Relaxed structures from a DFT study of O on C's site at the Si core of the basal 30° Shockley partial in SiC (P63mc)

They can include metastable forms and reference structures, such as a clean host or a free molecule. Learned potentials proposed many of the starting structures, and made any amorphous part.

The defect in the dipole's cell (C447OSi448, charge -2), relaxed in r2SCAN:
896
Lattice="19.1785 -20.1684 -0.681 18.2296 20.1684 0.7312 0 0 12.3107" pbc="T T T"
C 20.742 -0.313 0.023
Si 11.868 0.265 0.044
Si 17.154 0.31 0.036
Si 20.829 -2.203 0.147
C 15.402 -0.331 0.09
C 17.261 -17.958 0.178
Si 20.828 -17.336 0.185
C 20.884 -15.445 0.244
C 20.896 -5.36 0.248
Si 19.107 -4.731 0.235
C 24.384 -2.915 0.22
C 19.06 -2.835 0.166
Si 15.495 -2.219 0.196
C 15.549 -15.433 0.276
Si 19.111 -14.816 0.254
C 19.142 -12.917 0.293
C 24.503 -12.934 0.32
Si 15.587 -12.29 0.323
Si 20.925 -12.299 0.295
C 15.592 -10.402 0.323
C 20.929 -10.405 0.305
Si 17.369 -9.775 0.303
Si 22.71 -9.777 0.328
C 17.36 -7.88 0.286
C 22.702 -7.876 0.323
Si 15.582 -7.261 0.299
Si 20.916 -7.253 0.288
C 15.562 -5.375 0.273
Si 13.782 -4.755 0.311
Si 24.437 -4.769 0.294
C 13.745 -2.863 0.276
Si 10.248 -2.315 0.333
C 13.807 -12.9 0.359
C 10.256 -10.384 0.421
C 26.286 -10.413 0.388
Si 12.037 -9.771 0.371
C 12.031 -7.889 0.353
Si 10.251 -7.282 0.412
Si 26.28 -7.235 0.4
C 10.247 -5.411 0.418
C 26.268 -5.325 0.38
Si 26.163 -2.355 0.353
Si 28.069 -9.779 0.453
C 28.063 -7.868 0.479
Si 8.475 -4.782 0.49
Si 29.88 -4.699 0.541
C 8.484 -2.905 0.529
O 25.716 -0.78 0.47
C 31.659 -5.351 0.592
C 29.913 -2.797 0.595
Si 4.991 -2.22 0.642
Si 8.661 0.249 0.585
C 3.212 -2.846 0.656
Si 31.731 -2.185 0.678
C 5.067 -0.329 0.738
C 31.837 -0.292 0.809
Si 3.317 0.313 0.765
Si 35.407 0.324 0.823
Si 30.09 0.362 0.856
C 3.42 2.2 0.864
Si 7.046 2.783 0.929
Si 33.734 2.846 0.946
C 8.846 2.113 0.982
C 30.197 2.253 1.002
C 7.09 4.681 0.994
Si 5.3 5.329 0.963
Si 7.111 7.85 1.046
Si 28.491 3.001 1.115
Si 10.696 5.291 1.121
Si 32.018 5.376 1.058
C 10.691 7.207 1.127
C 28.493 4.852 1.153
Si 26.713 5.432 1.232
C 26.709 7.308 1.227
Si 12.471 7.848 1.207
Si 28.49 7.911 1.166
C 12.463 9.75 1.214
Si 24.924 10.404 1.222
C 24.924 12.284 1.217
Si 12.465 12.922 1.245
C 25.014 2.171 1.273
C 12.499 4.681 1.257
C 23.191 4.739 1.317
Si 16.079 5.347 1.327
Si 21.41 5.365 1.341
C 16.053 7.244 1.283
C 21.386 7.26 1.307
Si 17.828 7.874 1.303
Si 23.154 7.899 1.281
C 17.815 9.764 1.289
C 23.147 9.779 1.261
Si 14.245 10.388 1.259
Si 19.593 10.399 1.288
C 14.246 12.289 1.277
C 19.597 12.292 1.293
Si 17.82 12.916 1.302
Si 23.153 12.911 1.263
C 17.843 14.803 1.332
C 23.168 14.792 1.294
Si 16.071 15.439 1.331
Si 21.402 15.432 1.329
C 14.343 2.188 1.42
C 19.712 2.213 1.427
Si 12.523 2.784 1.35
Si 17.923 2.834 1.426
Si 23.236 2.842 1.361
C 17.868 4.724 1.358
C 16.119 17.332 1.389
Si 17.911 17.966 1.406
Si 19.821 0.317 1.543
C 17.989 19.857 1.483
C 18.07 -0.324 1.58
C 23.313 -0.331 1.584
Si 14.456 0.297 1.601
Si 25.042 0.255 1.586
C 19.924 -17.962 1.709
Si 18.159 -17.331 1.726
C 16.397 -2.847 1.736
C 21.714 -2.844 1.719
Si 18.155 -2.213 1.693
Si 23.48 -2.226 1.717
C 12.666 -0.352 1.693
C 18.212 -15.441 1.786
Si 16.445 -14.81 1.816
Si 21.789 -14.824 1.794
C 21.82 -12.922 1.833
Si 18.253 -12.296 1.836
C 18.258 -10.404 1.841
Si 20.037 -9.775 1.841
C 14.693 -7.879 1.846
C 20.028 -7.877 1.829
Si 18.246 -7.256 1.819
C 18.225 -5.367 1.785
C 23.566 -5.371 1.845
Si 16.442 -4.74 1.795
Si 21.771 -4.737 1.791
Si 12.83 -2.233 1.807
C 16.472 -12.913 1.854
Si 12.928 -12.272 1.909
Si 23.606 -12.305 1.856
C 12.927 -10.393 1.902
C 23.607 -10.407 1.874
Si 14.703 -9.771 1.865
Si 25.391 -9.776 1.919
C 25.382 -7.866 1.929
Si 12.912 -7.264 1.88
Si 23.588 -7.258 1.875
C 12.893 -5.377 1.866
Si 11.112 -4.755 1.94
Si 27.188 -4.71 1.945
C 11.067 -2.83 1.947
C 27.201 -2.805 1.888
Si 9.363 -9.77 1.969
C 9.359 -7.895 1.956
Si 7.585 -7.272 2.016
Si 28.965 -7.24 2.036
C 7.594 -5.398 2.039
C 28.975 -5.339 2.054
Si 5.832 -4.748 2.098
Si 7.66 -2.257 2.111
Si 29.029 -2.165 2.136
Si 32.57 -4.721 2.153
C 5.871 -2.857 2.155
C 32.615 -2.825 2.214
Si 2.338 -2.207 2.206
C 7.822 -0.368 2.188
Si 27.566 0.559 2.237
Si 34.417 -2.198 2.253
C 2.41 -0.316 2.282
C 34.497 -0.306 2.347
Si 0.656 0.321 2.303
Si 6.018 0.289 2.268
C 29.203 -0.284 2.386
Si 32.735 0.334 2.376
C 6.122 2.172 2.436
Si 4.338 2.816 2.421
C 32.835 2.22 2.478
Si 31.088 2.864 2.543
C 4.393 4.709 2.484
Si 9.779 2.724 2.612
C 9.792 4.643 2.624
C 31.123 4.755 2.601
Si 7.998 5.303 2.559
C 8.01 7.216 2.59
C 27.615 2.363 2.66
Si 29.374 5.428 2.682
C 29.38 7.305 2.697
Si 9.792 7.841 2.656
C 9.786 9.748 2.681
Si 11.568 10.385 2.745
Si 25.852 2.9 2.795
C 25.822 4.78 2.778
Si 13.396 5.325 2.798
Si 24.055 5.392 2.838
C 13.376 7.228 2.761
C 18.722 7.253 2.849
C 24.043 7.28 2.816
Si 15.153 7.863 2.81
Si 20.494 7.882 2.843
Si 25.817 7.908 2.77
C 15.141 9.757 2.804
C 20.483 9.769 2.825
C 25.812 9.782 2.753
Si 16.922 10.394 2.825
Si 22.259 10.404 2.804
C 11.567 12.291 2.77
C 16.925 12.29 2.836
C 22.262 12.292 2.805
Si 15.145 12.915 2.825
Si 20.489 12.916 2.833
C 11.609 2.134 2.891
C 22.359 2.22 2.928
Si 15.241 2.821 2.948
C 15.193 4.711 2.866
C 20.529 4.733 2.892
Si 18.748 5.358 2.889
C 15.167 14.806 2.855
C 20.509 14.801 2.863
Si 18.74 15.436 2.88
C 18.785 17.328 2.935
C 17.042 2.204 2.975
Si 20.581 2.844 2.952
C 15.409 -0.335 3.134
C 20.69 -0.319 3.115
C 26.067 -0.258 3.073
Si 17.156 0.308 3.094
Si 22.43 0.324 3.082
Si 20.807 -2.208 3.232
C 17.261 -17.958 3.254
Si 20.83 -17.337 3.26
C 20.885 -15.446 3.322
Si 19.111 -14.816 3.332
C 15.563 -5.376 3.348
C 20.889 -5.365 3.336
Si 19.1 -4.735 3.317
C 13.745 -2.867 3.333
C 19.046 -2.84 3.251
C 24.443 -2.808 3.288
Si 15.494 -2.223 3.262
Si 26.235 -2.14 3.335
Si 11.793 0.255 3.294
C 15.55 -15.434 3.352
C 13.809 -12.901 3.436
C 19.142 -12.917 3.371
C 24.501 -12.931 3.398
Si 15.588 -12.29 3.399
Si 20.925 -12.299 3.373
C 15.592 -10.403 3.398
C 20.929 -10.406 3.384
Si 12.036 -9.772 3.447
Si 17.369 -9.775 3.38
Si 22.71 -9.778 3.409
C 12.031 -7.889 3.43
C 17.361 -7.881 3.363
C 22.698 -7.88 3.408
Si 15.582 -7.262 3.376
Si 20.913 -7.256 3.371
Si 13.783 -4.757 3.383
Si 24.473 -4.713 3.373
C 10.254 -10.385 3.499
C 26.286 -10.413 3.467
Si 28.069 -9.779 3.531
Si 10.25 -7.283 3.48
Si 26.278 -7.236 3.482
C 10.246 -5.413 3.488
C 26.272 -5.332 3.462
C 28.064 -7.868 3.557
Si 8.473 -4.788 3.579
Si 29.885 -4.704 3.625
C 8.473 -2.916 3.64
Si 10.228 -2.314 3.594
C 31.664 -5.353 3.671
C 3.212 -2.846 3.728
C 29.92 -2.802 3.684
Si 4.992 -2.219 3.711
Si 31.733 -2.185 3.761
C 5.075 -0.328 3.782
Si 3.32 0.313 3.823
Si 8.59 0.263 3.833
C 31.825 -0.293 3.903
Si 35.408 0.324 3.897
C 3.422 2.199 3.938
Si 30.062 0.358 3.957
Si 7.031 2.799 4.016
Si 33.734 2.846 4.021
Si 5.297 5.334 4.041
C 8.812 2.137 4.079
C 30.193 2.241 4.081
C 7.082 4.691 4.073
Si 32.02 5.374 4.134
Si 7.111 7.85 4.124
C 10.218 -0.505 4.156
Si 28.467 2.925 4.193
C 28.482 4.803 4.223
Si 10.698 5.292 4.196
C 10.692 7.207 4.204
Si 28.488 7.91 4.241
C 12.505 4.686 4.329
Si 26.711 5.411 4.301
C 26.708 7.295 4.299
Si 12.472 7.847 4.285
C 12.463 9.748 4.293
C 23.147 9.778 4.337
Si 14.245 10.387 4.337
Si 24.924 10.404 4.298
C 24.924 12.285 4.293
Si 12.467 12.92 4.323
Si 23.153 12.912 4.339
C 24.995 2.26 4.374
Si 12.537 2.794 4.421
Si 23.225 2.864 4.443
C 17.866 4.723 4.436
C 23.181 4.753 4.394
Si 16.077 5.345 4.405
Si 21.406 5.372 4.418
C 16.052 7.243 4.361
C 21.384 7.264 4.385
Si 17.827 7.874 4.381
Si 23.154 7.897 4.356
C 17.815 9.763 4.366
Si 19.593 10.399 4.365
C 14.247 12.288 4.355
C 19.597 12.291 4.371
Si 17.821 12.915 4.38
C 17.844 14.803 4.41
C 23.168 14.793 4.367
Si 16.071 15.438 4.408
Si 21.402 15.432 4.404
Si 25.114 0.37 4.536
C 14.36 2.19 4.493
C 19.707 2.213 4.509
Si 17.918 2.833 4.506
C 16.12 17.332 4.465
Si 17.911 17.965 4.483
C 23.362 -0.294 4.616
Si 19.795 0.317 4.632
C 17.989 19.857 4.56
C 18.042 -0.323 4.667
Si 14.542 0.296 4.666
C 19.926 -17.963 4.786
Si 18.16 -17.333 4.803
C 16.383 -2.844 4.817
C 21.731 -2.828 4.786
Si 18.142 -2.212 4.775
Si 23.502 -2.181 4.785
C 12.851 -0.368 4.751
C 18.213 -15.442 4.864
Si 16.445 -14.81 4.893
Si 21.786 -14.82 4.873
C 16.472 -12.913 4.931
C 21.818 -12.92 4.911
Si 18.253 -12.296 4.914
Si 23.606 -12.305 4.935
C 18.257 -10.404 4.919
Si 14.707 -9.777 4.942
Si 20.036 -9.776 4.92
C 14.704 -7.892 4.923
C 20.025 -7.878 4.91
Si 18.243 -7.257 4.898
Si 23.593 -7.244 4.947
C 12.927 -5.417 4.943
C 18.219 -5.367 4.866
C 23.577 -5.347 4.91
Si 16.435 -4.739 4.875
Si 21.78 -4.725 4.864
C 27.191 -2.749 4.93
Si 12.876 -2.26 4.882
Si 12.927 -12.273 4.983
C 12.927 -10.393 4.979
C 23.608 -10.407 4.953
Si 9.364 -9.765 5.046
Si 25.39 -9.774 4.998
C 9.361 -7.886 5.034
C 25.382 -7.863 5.009
Si 12.929 -7.284 4.958
Si 11.153 -4.835 5.014
Si 27.182 -4.674 5.002
C 11.168 -3.007 5.017
Si 7.584 -7.274 5.095
Si 28.961 -7.233 5.113
C 7.586 -5.403 5.12
C 28.968 -5.329 5.132
Si 5.823 -4.754 5.176
Si 32.574 -4.723 5.231
C 5.838 -2.87 5.235
Si 7.597 -2.249 5.192
Si 29.014 -2.149 5.22
C 32.623 -2.828 5.291
Si 2.345 -2.207 5.284
Si 34.421 -2.199 5.33
C 7.611 -0.359 5.287
C 2.428 -0.316 5.358
C 34.509 -0.307 5.42
Si 0.663 0.319 5.38
Si 5.922 0.304 5.359
Si 32.755 0.334 5.444
C 29.149 -0.263 5.484
C 6.098 2.185 5.516
Si 4.327 2.827 5.5
C 32.838 2.22 5.553
Si 31.09 2.865 5.615
C 4.387 4.716 5.563
Si 8.001 5.303 5.636
C 27.587 2.378 5.749
Si 9.797 2.738 5.681
C 9.798 4.65 5.701
C 31.124 4.755 5.674
Si 29.372 5.421 5.743
C 8.01 7.216 5.668
Si 9.793 7.841 5.734
C 13.375 7.225 5.841
C 29.378 7.301 5.766
Si 25.818 7.909 5.843
C 9.786 9.748 5.76
C 25.814 9.784 5.827
Si 11.567 10.387 5.823
C 11.565 12.295 5.847
C 10.243 -0.514 5.895
Si 25.838 2.936 5.879
C 15.192 4.711 5.948
C 25.821 4.805 5.863
Si 13.393 5.322 5.88
Si 24.052 5.403 5.916
C 18.721 7.254 5.926
C 24.042 7.288 5.894
Si 15.153 7.862 5.888
Si 20.494 7.885 5.921
C 15.141 9.756 5.882
C 20.484 9.771 5.903
Si 16.922 10.393 5.903
Si 22.259 10.405 5.881
C 16.925 12.289 5.914
C 22.263 12.293 5.882
Si 15.146 12.915 5.903
Si 20.489 12.917 5.91
C 15.17 14.805 5.933
C 20.51 14.802 5.94
C 11.639 2.152 5.95
C 22.361 2.229 6.008
Si 15.238 2.821 6.03
Si 20.582 2.846 6.032
C 20.529 4.735 5.97
Si 18.748 5.359 5.967
Si 18.741 15.437 5.957
C 18.787 17.329 6.013
C 25.947 -0.291 6.063
Si 22.46 0.334 6.139
Si 27.588 0.56 6.116
C 17.04 2.205 6.059
C 15.403 -0.331 6.249
C 20.712 -0.315 6.184
Si 11.869 0.265 6.2
Si 17.154 0.31 6.198
C 17.261 -17.959 6.332
Si 20.828 -17.336 6.34
C 19.054 -2.837 6.324
Si 20.819 -2.204 6.305
C 15.549 -15.434 6.429
C 20.884 -15.446 6.4
Si 19.111 -14.816 6.41
C 19.142 -12.917 6.449
C 17.359 -7.88 6.443
Si 20.915 -7.251 6.446
C 15.562 -5.375 6.43
C 20.894 -5.359 6.409
Si 19.104 -4.732 6.392
Si 24.469 -4.704 6.449
C 13.744 -2.862 6.433
C 24.43 -2.807 6.361
Si 15.494 -2.219 6.354
Si 26.205 -2.14 6.381
C 13.807 -12.9 6.513
C 24.504 -12.934 6.475
Si 15.587 -12.29 6.478
Si 20.926 -12.298 6.451
C 15.591 -10.403 6.479
C 20.93 -10.404 6.462
C 26.287 -10.411 6.545
Si 12.037 -9.77 6.526
Si 17.368 -9.775 6.459
Si 22.711 -9.773 6.484
C 12.031 -7.888 6.508
C 22.702 -7.87 6.481
Si 15.581 -7.261 6.455
C 26.275 -5.31 6.532
Si 13.782 -4.755 6.467
Si 10.248 -2.315 6.489
C 10.257 -10.382 6.574
Si 28.068 -9.776 6.608
C 28.063 -7.862 6.634
Si 10.251 -7.281 6.567
Si 26.28 -7.222 6.557
C 10.247 -5.41 6.573
Si 8.475 -4.782 6.646
C 31.665 -5.353 6.748
Si 29.887 -4.702 6.699
C 8.484 -2.905 6.685
Si 8.661 0.249 6.741
C 3.212 -2.846 6.811
C 29.929 -2.804 6.754
Si 4.991 -2.22 6.797
Si 31.743 -2.189 6.835
C 5.067 -0.329 6.894
Si 3.316 0.313 6.92
C 31.872 -0.298 6.97
Si 30.14 0.35 7.033
Si 35.407 0.324 6.976
C 3.419 2.199 7.019
C 8.846 2.113 7.138
Si 7.046 2.783 7.085
Si 33.733 2.845 7.099
C 7.09 4.681 7.15
Si 5.301 5.329 7.119
C 30.198 2.247 7.155
Si 32.018 5.375 7.21
Si 7.112 7.851 7.202
Si 28.482 2.98 7.269
C 28.491 4.837 7.297
Si 10.697 5.291 7.277
C 10.692 7.207 7.283
Si 28.491 7.914 7.315
C 12.499 4.681 7.413
Si 26.717 5.438 7.375
C 16.053 7.244 7.439
C 26.711 7.312 7.375
Si 12.472 7.849 7.363
Si 23.153 7.901 7.434
C 12.463 9.75 7.371
C 17.815 9.764 7.444
C 23.147 9.78 7.415
Si 14.245 10.388 7.414
Si 19.593 10.4 7.443
Si 24.924 10.404 7.376
C 14.247 12.288 7.432
C 19.597 12.292 7.448
C 24.924 12.284 7.371
Si 12.467 12.921 7.4
Si 23.153 12.911 7.418
C 23.168 14.792 7.449
C 25.002 2.261 7.45
Si 12.523 2.784 7.506
Si 23.23 2.869 7.523
C 17.868 4.724 7.514
C 23.183 4.758 7.473
Si 16.079 5.347 7.483
Si 21.406 5.373 7.496
C 21.384 7.266 7.463
Si 17.827 7.875 7.458
Si 17.82 12.916 7.457
C 17.843 14.804 7.488
Si 16.071 15.439 7.487
Si 21.402 15.432 7.484
C 16.118 17.333 7.545
Si 25.08 0.357 7.591
C 14.343 2.188 7.576
C 19.714 2.214 7.588
Si 17.923 2.835 7.585
Si 17.91 17.966 7.562
C 17.989 19.857 7.637
C 18.079 -0.322 7.747
C 23.355 -0.297 7.705
Si 19.833 0.321 7.714
C 12.667 -0.352 7.849
Si 14.456 0.298 7.759
C 19.923 -17.962 7.864
Si 18.159 -17.332 7.881
C 18.212 -15.441 7.941
Si 21.79 -14.824 7.949
C 18.225 -5.365 7.943
Si 21.781 -4.722 7.941
C 16.4 -2.846 7.894
C 21.734 -2.826 7.864
Si 18.159 -2.211 7.853
Si 23.504 -2.183 7.865
Si 16.444 -14.81 7.971
C 16.472 -12.913 8.009
C 21.82 -12.922 7.988
Si 18.253 -12.295 7.991
Si 23.607 -12.304 8.011
C 18.258 -10.404 7.996
C 23.609 -10.405 8.028
Si 14.703 -9.77 8.02
Si 20.037 -9.774 7.997
C 14.693 -7.878 8.002
C 20.027 -7.876 7.986
Si 12.912 -7.263 8.036
Si 18.246 -7.255 7.976
Si 23.593 -7.24 8.024
C 12.893 -5.377 8.021
C 23.578 -5.343 7.987
Si 16.442 -4.739 7.952
C 27.202 -2.727 8.001
Si 12.83 -2.233 7.963
Si 12.928 -12.27 8.061
C 12.928 -10.391 8.057
Si 9.364 -9.769 8.123
Si 25.391 -9.77 8.074
C 9.359 -7.894 8.111
C 25.384 -7.856 8.084
Si 11.112 -4.755 8.096
Si 27.186 -4.659 8.074
C 11.067 -2.83 8.103
Si 7.585 -7.272 8.171
Si 28.961 -7.229 8.19
C 7.594 -5.398 8.195
C 28.968 -5.323 8.208
Si 5.832 -4.748 8.254
Si 32.57 -4.722 8.311
C 5.87 -2.857 8.311
Si 7.66 -2.256 8.266
Si 29.044 -2.155 8.295
C 7.821 -0.368 8.344
C 32.614 -2.825 8.376
Si 2.338 -2.207 8.361
Si 34.417 -2.198 8.412
C 2.41 -0.316 8.437
Si 6.017 0.289 8.423
C 34.508 -0.307 8.506
Si 0.655 0.321 8.459
Si 32.75 0.334 8.539
Si 27.652 0.563 8.464
C 29.279 -0.29 8.575
C 6.122 2.172 8.591
C 32.839 2.221 8.633
Si 4.337 2.816 8.576
C 4.393 4.709 8.64
Si 31.092 2.868 8.698
Si 7.998 5.303 8.714
C 8.01 7.216 8.745
C 27.623 2.385 8.836
Si 9.779 2.724 8.768
C 9.792 4.643 8.78
C 31.124 4.758 8.753
Si 29.375 5.434 8.826
C 29.379 7.31 8.845
Si 9.792 7.843 8.812
C 9.786 9.75 8.836
Si 25.863 2.963 8.939
C 25.835 4.825 8.928
C 13.376 7.228 8.917
Si 25.819 7.911 8.924
C 25.814 9.785 8.907
Si 11.566 10.389 8.9
C 11.564 12.297 8.925
C 11.608 2.134 9.046
C 15.193 4.711 9.022
C 20.531 4.736 9.048
Si 13.396 5.326 8.954
Si 18.748 5.359 9.045
Si 24.057 5.409 8.992
C 18.721 7.254 9.004
C 24.043 7.292 8.971
Si 15.154 7.864 8.966
Si 20.493 7.887 8.999
C 15.142 9.757 8.96
C 20.483 9.772 8.98
Si 16.922 10.394 8.981
Si 22.259 10.406 8.959
C 16.925 12.29 8.992
C 22.262 12.292 8.96
Si 15.145 12.916 8.981
Si 20.489 12.917 8.988
C 15.167 14.807 9.012
C 20.509 14.801 9.018
Si 18.74 15.436 9.035
C 26.079 -0.244 9.093
C 17.042 2.205 9.132
C 22.369 2.233 9.087
Si 15.241 2.822 9.104
Si 20.587 2.845 9.111
C 18.784 17.328 9.091
C 15.412 -0.334 9.292
C 20.752 -0.308 9.283
Si 17.16 0.31 9.254
Si 22.52 0.342 9.252
C 17.262 -17.958 9.411
Si 20.829 -17.337 9.416
C 19.063 -2.832 9.406
C 24.45 -2.795 9.434
Si 15.496 -2.222 9.418
Si 20.834 -2.198 9.388
Si 11.792 0.255 9.449
C 15.549 -15.433 9.508
C 20.885 -15.446 9.477
Si 19.111 -14.816 9.487
C 19.141 -12.917 9.526
Si 20.925 -12.299 9.528
C 20.929 -10.406 9.538
Si 17.369 -9.775 9.535
C 17.36 -7.88 9.518
Si 15.582 -7.261 9.532
Si 20.916 -7.25 9.523
C 15.563 -5.375 9.504
C 20.896 -5.356 9.487
Si 13.783 -4.756 9.539
Si 19.107 -4.729 9.471
Si 24.475 -4.7 9.524
C 13.746 -2.866 9.489
Si 26.223 -2.106 9.457
C 13.807 -12.899 9.591
C 24.501 -12.93 9.553
Si 15.587 -12.29 9.554
C 15.592 -10.402 9.553
C 26.287 -10.412 9.621
Si 12.037 -9.77 9.602
Si 22.71 -9.777 9.559
C 12.031 -7.888 9.585
C 22.699 -7.879 9.552
Si 10.251 -7.283 9.636
Si 26.281 -7.221 9.633
C 10.245 -5.413 9.643
C 26.278 -5.304 9.605
C 10.256 -10.381 9.654
Si 28.068 -9.775 9.685
C 28.062 -7.862 9.711
Si 8.473 -4.788 9.734
Si 10.227 -2.314 9.75
C 31.659 -5.35 9.828
Si 29.879 -4.697 9.783
C 8.472 -2.916 9.795
C 3.212 -2.845 9.883
C 29.905 -2.799 9.853
Si 4.992 -2.219 9.866
Si 31.727 -2.182 9.924
C 5.075 -0.328 9.937
Si 3.319 0.313 9.979
Si 8.59 0.263 9.989
C 31.843 -0.291 10.071
Si 35.411 0.324 10.057
Si 30.087 0.366 10.131
C 3.422 2.199 10.093
C 8.811 2.137 10.234
C 30.204 2.254 10.238
Si 7.031 2.799 10.171
Si 33.734 2.847 10.178
C 7.082 4.691 10.228
Si 5.297 5.334 10.196
C 10.218 -0.505 10.311
Si 32.019 5.377 10.289
Si 7.111 7.851 10.278
Si 28.49 2.97 10.351
C 28.492 4.838 10.371
Si 10.698 5.292 10.351
C 10.692 7.208 10.359
Si 12.472 7.849 10.44
Si 28.49 7.914 10.396
C 12.462 9.751 10.448
C 24.925 12.286 10.448
C 25.009 2.359 10.488
C 12.504 4.686 10.484
C 23.179 4.773 10.55
Si 26.717 5.431 10.46
C 16.053 7.243 10.517
C 21.382 7.27 10.54
C 26.709 7.309 10.458
Si 17.828 7.874 10.536
Si 23.153 7.902 10.513
C 17.815 9.764 10.522
C 23.147 9.781 10.493
Si 14.245 10.389 10.492
Si 19.593 10.399 10.521
Si 24.925 10.405 10.454
C 14.245 12.29 10.51
C 19.597 12.292 10.527
Si 12.464 12.923 10.478
Si 17.821 12.916 10.536
Si 23.153 12.912 10.494
C 23.168 14.793 10.522
Si 25.344 0.524 10.629
C 14.359 2.19 10.648
Si 12.537 2.794 10.577
Si 23.233 2.891 10.59
C 17.867 4.723 10.592
Si 16.078 5.345 10.561
Si 21.405 5.38 10.573
C 17.843 14.803 10.566
Si 16.071 15.439 10.565
Si 21.402 15.432 10.56
C 16.119 17.332 10.623
Si 17.911 17.966 10.64
C 19.711 2.213 10.664
Si 17.921 2.833 10.662
C 17.991 19.857 10.718
C 18.058 -0.32 10.82
C 23.533 -0.263 10.82
Si 14.54 0.297 10.82
Si 19.82 0.318 10.786
C 19.926 -17.963 10.942
C 21.76 -2.812 10.942
Si 18.152 -2.209 10.928
C 12.85 -0.368 10.906
Si 18.16 -17.332 10.96
C 18.212 -15.442 11.02
Si 16.444 -14.81 11.049
Si 21.786 -14.82 11.028
C 18.223 -5.365 11.019
C 23.574 -5.372 11.048
Si 16.438 -4.737 11.029
Si 21.79 -4.72 11.016
C 16.389 -2.842 10.971
Si 12.875 -2.26 11.037
Si 23.55 -2.175 10.954
C 16.471 -12.912 11.087
C 21.818 -12.92 11.066
Si 12.928 -12.27 11.14
Si 18.253 -12.295 11.069
Si 23.606 -12.305 11.089
C 12.928 -10.391 11.135
C 18.258 -10.404 11.074
C 23.608 -10.406 11.106
Si 14.708 -9.776 11.098
Si 20.037 -9.775 11.074
C 14.704 -7.891 11.079
C 20.027 -7.877 11.062
Si 12.929 -7.284 11.113
Si 18.245 -7.255 11.052
Si 23.59 -7.257 11.092
C 12.927 -5.417 11.098
C 27.146 -2.701 11.12
Si 9.365 -9.766 11.202
Si 25.391 -9.773 11.15
C 9.362 -7.886 11.19
C 25.384 -7.862 11.158
Si 11.152 -4.835 11.17
Si 27.17 -4.666 11.157
C 11.168 -3.007 11.172
Si 7.584 -7.274 11.25
Si 28.956 -7.23 11.268
C 7.586 -5.403 11.275
C 28.957 -5.321 11.288
Si 5.823 -4.754 11.332
Si 7.597 -2.249 11.348
Si 32.57 -4.722 11.387
C 5.838 -2.87 11.39
Si 2.345 -2.207 11.439
Si 28.985 -2.124 11.381
C 7.611 -0.359 11.443
C 32.618 -2.828 11.45
Si 34.419 -2.198 11.488
C 2.428 -0.316 11.514
Si 0.664 0.319 11.536
Si 5.922 0.304 11.514
C 34.51 -0.307 11.582
C 29.092 -0.231 11.619
Si 32.756 0.336 11.608
C 6.098 2.186 11.672
C 32.841 2.223 11.712
Si 4.327 2.827 11.655
C 4.387 4.716 11.718
Si 9.797 2.738 11.836
Si 31.094 2.871 11.775
C 31.125 4.76 11.832
Si 8 5.303 11.79
C 8.01 7.216 11.823
C 27.624 2.47 11.901
C 9.797 4.65 11.856
Si 29.375 5.433 11.903
C 29.379 7.309 11.925
Si 9.792 7.842 11.889
C 9.786 9.749 11.913
Si 25.856 2.958 12.024
C 25.819 4.823 12.028
Si 13.393 5.322 12.035
C 13.375 7.226 11.995
Si 15.153 7.863 12.043
Si 25.818 7.912 12.004
C 15.141 9.757 12.037
C 25.814 9.786 11.985
Si 11.565 10.389 11.978
Si 22.26 10.405 12.038
C 11.562 12.298 12.003
C 22.263 12.293 12.038
C 10.242 -0.514 12.05
Si 27.418 0.639 12.056
C 11.639 2.153 12.105
C 15.192 4.711 12.103
C 20.532 4.734 12.124
Si 18.749 5.358 12.122
Si 24.051 5.41 12.074
C 18.722 7.253 12.082
C 24.04 7.293 12.051
Si 20.494 7.884 12.078
C 20.484 9.771 12.059
Si 16.922 10.393 12.058
C 16.925 12.289 12.069
Si 15.145 12.916 12.058
Si 20.49 12.917 12.066
C 15.168 14.806 12.089
C 20.511 14.802 12.096
Si 18.741 15.437 12.113
C 17.039 2.204 12.212
C 22.372 2.228 12.152
Si 15.238 2.821 12.184
Si 20.588 2.844 12.184
C 18.788 17.329 12.168
Si 22.509 0.334 12.293
